Relaxed structures from a DFT study of these cases:
- HfCl4 adsorbed on a full inhibitor layer of butylphosphonic acid (bound by BuPO3H2 + OH* → PC4H10O3* + H2O; 5.4 per nm²) on amorphous Al2O3 with 7.2 OH per nm²
- the reaction [C4H9O3P]H* + HfCl4 → [C4H9O3P]HfCl3* + HCl at a full inhibitor layer of butylphosphonic acid (bound by BuPO3H2 + OH* → PC4H10O3* + H2O; 5.4 per nm²) on amorphous Al2O3 with 7.2 OH per nm²
- the reaction O-H* + HfCl4 → O-HfCl3* + HCl at a full inhibitor layer of butylphosphonic acid (bound by BuPO3H2 + OH* → PC4H10O3* + H2O; 5.4 per nm²) on amorphous Al2O3 with 7.2 OH per nm²
- HfCl4 adsorbed on a full inhibitor layer of butylphosphonic acid (bound by BuPO3H2 + OH* → PC4H10O3* + H2O; 5.4 per nm²), less one molecule per cell, on amorphous Al2O3 with 7.2 OH per nm²
- the reaction O-H* + HfCl4 → O-HfCl3* + HCl at a full inhibitor layer of butylphosphonic acid (bound by BuPO3H2 + OH* → PC4H10O3* + H2O; 5.4 per nm²), less one molecule per cell, on amorphous Al2O3 with 7.2 OH per nm²
- the reaction [C4H9O3P]H* + HfCl4 → [C4H9O3P]HfCl3* + HCl at a full inhibitor layer of butylphosphonic acid (bound by BuPO3H2 + OH* → PC4H10O3* + H2O; 5.4 per nm²), less one molecule per cell, on amorphous Al2O3 with 7.2 OH per nm²

They can include metastable forms and reference structures, such as a clean host or a free molecule. Learned potentials proposed many of the starting structures, and made any amorphous part.

A slab (Al36C20Cl4H59HfO71P5), relaxed in r2SCAN+rVV10 with the first 52 atoms held:
196
Lattice="10.3634 0 0 -0.0736 10.699 0 0 0 35" pbc="T T F"
H 0.559 4.656 6
H 9.607 0.713 6.199
H 5.632 10.403 6.731
O 0.467 5.129 6.829
O 9.748 10.666 6.761
H 9.216 6.821 7.071
O 5.081 10.394 7.52
H 5.85 3.325 7.611
H 1.074 0.032 7.696
O 8.667 6.339 7.703
O 9.895 2.857 7.856
O 7.309 9.059 7.923
O 7.394 1.112 8.008
O 5.21 2.731 8.013
O 2.407 3.369 8.13
Al 9.449 4.684 8.081
Al 1.776 5.05 8.104
O 2.843 6.349 8.106
Al 8.641 10.293 8.097
O 1.708 0.529 8.281
Al 1.059 2.227 8.485
Al 5.694 1.061 8.626
O 7.882 4.029 8.639
O 9.609 8.793 8.656
Al 8.473 2.212 8.85
Al 5.698 9.097 8.78
Al 8.071 7.672 8.858
O 3.776 9.044 9.201
Al 3.864 3.176 9.336
O 0.419 4.942 9.326
O 9.387 0.712 9.424
Al 3.141 7.388 9.432
O 4.031 1.361 9.509
O 6.329 7.542 9.528
Al 2.936 10.63 9.5
O 5.972 10.427 9.972
Al 6.879 4.149 10.114
O 0.801 2.328 10.245
O 5.134 4.168 10.174
Al 10.305 8.272 10.16
O 1.593 7.613 10.329
O 9.011 7.104 10.36
O 7.605 2.534 10.503
O 2.728 4.054 10.619
Al 0.226 0.58 10.739
O 4.096 6.629 10.674
Al 0.954 4.024 10.781
O 1.936 10.629 10.955
O 7.274 5.504 11.122
Al 5.875 6.843 11.183
O 9.971 9.604 11.252
Al 4.009 4.947 11.604
Al 8.898 5.916 11.692
Al 5.819 10.24 11.696
O 10.036 4.495 11.923
Al 8.188 1.957 12.088
Al 2.009 7.288 12.084
O 6.23 8.511 12.196
O 9.84 1.353 12.268
O 4.362 0.195 12.373
O 7.122 0.545 12.532
O 2.466 5.619 12.515
O 4.572 3.451 12.638
O 5.267 5.904 12.643
O 0.318 7.484 12.676
Al 2.492 10.371 12.658
Al 10.051 9.166 12.907
Al 4.058 1.839 13.144
O 2.78 8.565 13.071
O 2.373 1.465 13.334
O 7.674 3.218 13.276
O 8.675 5.954 13.451
O 0.861 10.269 13.458
Al 5.993 3.538 13.783
Al 9.579 4.372 13.811
Al 6.994 8.564 13.828
Al 0.588 1.309 13.872
O 8.726 8.624 13.898
Al 2.244 5.277 14.228
Al 6.799 0.781 14.279
O 5.433 1.879 14.321
Al 5.073 6.127 14.346
Al 9.892 6.995 14.351
O 10.101 2.785 14.459
O 0.565 5.461 14.488
O 3.4 6.563 14.727
O 6.296 7.297 14.836
O 6.174 9.872 14.751
O 2.897 3.802 14.92
Al 2.658 8.199 14.984
O 5.7 4.688 15.06
O 0.873 8.101 15.15
O 8.19 1.039 15.196
O 3.442 9.852 15.311
H 2.806 10.554 15.565
O 0.754 0.65 15.652
O 8.878 4.447 15.71
H 6.703 7.027 15.69
Al 8.719 2.602 15.801
O 9.181 6.904 16.046
H 0.578 8.246 16.058
Al 5.072 9.902 16.135
O 3.076 1.68 16.257
P 3.112 3.234 16.34
H 8.577 10.486 16.3
H 4.005 1.343 16.585
O 7.062 3.025 16.594
H 6.517 2.231 16.726
P 8.654 5.636 16.692
H 0.877 3.645 16.853
O 2.854 7.834 16.86
P 0.026 0.65 16.977
O 5.247 0.683 17.011
O 4.428 3.511 16.981
Al 5.87 4.54 17.015
O 7.174 5.823 16.989
O 9.221 10.206 17.012
O 5.249 8.493 17.117
O 9.706 2.011 17.22
H 1.954 4.982 17.243
C 1.819 3.895 17.338
O 4.657 6.056 17.259
P 4.17 7.453 17.561
H 5.169 0.957 17.967
H 2.058 0.765 18.139
H 0.153 5.492 18.139
H 1.308 9.849 18.148
C 9.465 5.224 18.229
C 1.134 0.209 18.304
H 9.418 4.134 18.298
H 7.785 1.911 18.62
C 1.868 3.464 18.808
H 8.714 7.89 18.781
H 2.467 2.558 18.93
O 6.073 4.166 18.872
H 0.801 7.485 18.927
H 0.852 3.222 19.125
O 4.863 1.916 19.33
C 3.954 7.708 19.312
H 3.491 8.692 19.434
H 3.494 4.684 19.49
H 7.78 5.624 19.473
C 8.851 5.844 19.48
H 1.916 5.46 19.561
C 9.106 7.336 19.642
C 0.617 0.432 19.723
C 7.518 1.995 19.674
P 5.948 2.88 19.695
C 2.44 4.516 19.738
H 5.853 6.776 19.717
H 3.235 6.969 19.669
H 0.234 1.45 19.832
C 0.222 7.639 19.842
H 8.036 10.618 19.795
H 5.846 8.521 19.936
H 10.054 10.473 19.911
H 8.3 2.612 20.134
C 5.259 7.613 20.104
H 6.434 0.202 20.21
H 0.38 8.667 20.155
C 7.445 0.607 20.327
H 9.292 5.323 20.338
H 8.542 7.692 20.512
H 2.527 0.888 20.615
H 0.645 6.995 20.619
H 2.07 9.886 20.568
C 1.708 0.174 20.757
O 5.777 3.365 21.217
C 2.288 4.117 21.196
H 2.824 3.186 21.402
H 1.235 3.952 21.449
H 7.261 5.565 21.472
C 5.004 7.409 21.594
C 7.816 0.638 21.799
H 4.622 6.394 21.751
H 8.806 1.087 21.923
H 2.672 4.883 21.872
H 3.013 8.249 21.85
H 8.359 9.278 22.016
H 4.31 9.438 21.963
H 5.955 7.464 22.13
C 1.19 0.228 22.186
C 4.032 8.409 22.208
H 7.124 1.312 22.32
H 0.287 10.228 22.328
H 0.831 1.228 22.441
H 6.67 9.578 22.447
C 7.68 9.99 22.493
Cl 7.687 5.296 22.661
H 1.896 10.667 22.9
Hf 5.715 3.226 23.155
H 4.014 8.318 23.295
Cl 4.389 1.339 23.392
H 7.963 10.071 23.544
Cl 4.419 4.882 24.136
Cl 7.446 2.723 24.663

A slab (Al36C20Cl3H58HfO71P5), relaxed in r2SCAN+rVV10 with the first 52 atoms held:
194
Lattice="10.3634 0 0 -0.0736 10.699 0 0 0 35" pbc="T T F"
H 0.559 4.656 6
H 9.607 0.713 6.199
H 5.632 10.403 6.731
O 0.467 5.129 6.829
O 9.748 10.666 6.761
H 9.216 6.821 7.071
O 5.081 10.394 7.52
H 5.85 3.325 7.611
H 1.074 0.032 7.696
O 8.667 6.339 7.703
O 9.895 2.857 7.856
O 7.309 9.059 7.923
O 7.394 1.112 8.008
O 5.21 2.731 8.013
O 2.407 3.369 8.13
Al 9.449 4.684 8.081
Al 1.776 5.05 8.104
O 2.843 6.349 8.106
Al 8.641 10.293 8.097
O 1.708 0.529 8.281
Al 1.059 2.227 8.485
Al 5.694 1.061 8.626
O 7.882 4.029 8.639
O 9.609 8.793 8.656
Al 8.473 2.212 8.85
Al 5.698 9.097 8.78
Al 8.071 7.672 8.858
O 3.776 9.044 9.201
Al 3.864 3.176 9.336
O 0.419 4.942 9.326
O 9.387 0.712 9.424
Al 3.141 7.388 9.432
O 4.031 1.361 9.509
O 6.329 7.542 9.528
Al 2.936 10.63 9.5
O 5.972 10.427 9.972
Al 6.879 4.149 10.114
O 0.801 2.328 10.245
O 5.134 4.168 10.174
Al 10.305 8.272 10.16
O 1.593 7.613 10.329
O 9.011 7.104 10.36
O 7.605 2.534 10.503
O 2.728 4.054 10.619
Al 0.226 0.58 10.739
O 4.096 6.629 10.674
Al 0.954 4.024 10.781
O 1.936 10.629 10.955
O 7.274 5.504 11.122
Al 5.875 6.843 11.183
O 9.971 9.604 11.252
Al 4.009 4.947 11.604
Al 8.898 5.916 11.697
Al 5.819 10.241 11.696
O 10.037 4.494 11.926
Al 8.19 1.959 12.086
Al 2.007 7.288 12.083
O 6.233 8.51 12.191
O 9.842 1.356 12.27
O 4.361 0.196 12.37
O 7.125 0.546 12.529
O 2.467 5.62 12.513
O 4.569 3.449 12.631
O 5.266 5.902 12.643
O 0.316 7.481 12.677
Al 2.491 10.371 12.659
Al 10.051 9.163 12.907
Al 4.054 1.839 13.141
O 2.778 8.565 13.069
O 2.37 1.465 13.335
O 7.672 3.216 13.272
O 8.677 5.948 13.46
O 0.86 10.267 13.459
Al 5.99 3.539 13.77
Al 9.586 4.371 13.821
Al 6.997 8.564 13.822
Al 0.583 1.306 13.875
O 8.729 8.62 13.901
Al 2.247 5.282 14.226
Al 6.801 0.789 14.274
O 5.432 1.883 14.315
Al 5.074 6.131 14.345
Al 9.892 6.994 14.359
O 10.097 2.783 14.469
O 0.569 5.46 14.489
O 3.4 6.57 14.726
O 6.174 9.876 14.731
O 6.306 7.294 14.826
O 2.902 3.803 14.906
O 5.701 4.685 15.05
Al 2.655 8.203 14.983
O 8.183 1.047 15.205
O 0.874 8.1 15.153
O 3.435 9.858 15.299
H 2.801 10.56 15.557
O 0.74 0.643 15.655
O 8.902 4.445 15.748
H 6.716 7.016 15.679
Al 8.722 2.602 15.825
O 9.204 6.9 16.066
H 0.583 8.225 16.065
Al 5.07 9.906 16.11
O 3.073 1.681 16.249
P 3.108 3.235 16.328
H 8.556 10.49 16.295
H 4.007 1.343 16.577
O 7.066 3.029 16.617
H 6.522 2.234 16.743
P 8.66 5.642 16.719
H 0.864 3.627 16.824
O 2.854 7.846 16.872
P 0.013 0.625 16.981
O 5.243 0.687 16.984
O 4.419 3.515 16.976
Al 5.865 4.551 16.985
O 7.172 5.836 16.969
O 9.199 10.191 17.002
O 5.254 8.493 17.076
O 9.701 1.987 17.245
H 1.92 4.98 17.216
O 4.651 6.06 17.212
C 1.801 3.891 17.312
P 4.182 7.457 17.544
H 5.217 0.957 17.943
H 2.077 0.678 18.058
H 1.282 9.786 18.116
H 0.131 5.489 18.2
C 1.146 0.153 18.277
C 9.436 5.243 18.282
H 9.372 4.153 18.354
C 1.848 3.464 18.781
O 6.047 4.221 18.84
H 8.819 7.936 18.839
H 8.005 2.157 18.871
H 2.422 2.542 18.899
H 0.829 3.248 19.106
H 0.871 7.448 19.081
O 4.986 1.894 19.303
C 4.069 7.699 19.309
H 3.509 4.645 19.454
H 1.957 5.467 19.51
H 7.74 5.715 19.509
C 8.817 5.88 19.528
H 6.037 6.848 19.506
H 3.579 8.662 19.475
C 0.733 0.404 19.727
P 5.962 2.958 19.686
C 2.451 4.509 19.7
H 3.422 6.925 19.728
C 9.144 7.357 19.712
H 5.985 8.59 19.729
H 0.364 1.426 19.842
H 8.055 0.123 19.932
C 7.6 2.239 19.882
C 0.263 7.588 19.979
C 5.458 7.658 19.957
H 10.189 10.45 19.999
H 0.452 8.597 20.341
H 2.744 0.838 20.358
H 8.238 2.957 20.41
H 9.2 5.334 20.399
H 2.223 9.857 20.502
C 7.587 0.867 20.587
H 8.559 7.728 20.559
C 1.923 0.176 20.657
H 6.555 0.524 20.724
H 0.63 6.896 20.744
O 5.598 3.486 21.176
C 2.278 4.136 21.162
H 2.793 3.196 21.385
H 1.221 3.999 21.409
C 5.396 7.444 21.465
H 4.979 6.449 21.656
H 9.326 1.223 21.802
H 2.674 4.906 21.826
C 8.298 0.871 21.931
H 6.417 7.436 21.863
H 4.881 9.501 21.942
H 3.504 8.4 21.952
H 8.729 9.467 21.996
C 1.608 0.368 22.132
C 4.564 8.486 22.202
H 1.256 1.383 22.335
H 0.759 10.374 22.467
H 7.827 1.605 22.595
C 8.212 10.211 22.61
H 2.495 0.199 22.745
H 7.189 9.861 22.763
Hf 5.765 3.593 23.065
H 4.653 8.373 23.284
Cl 7.916 4.329 23.529
H 8.705 10.241 23.583
Cl 5.313 1.497 23.949
Cl 4.297 5.081 24.073
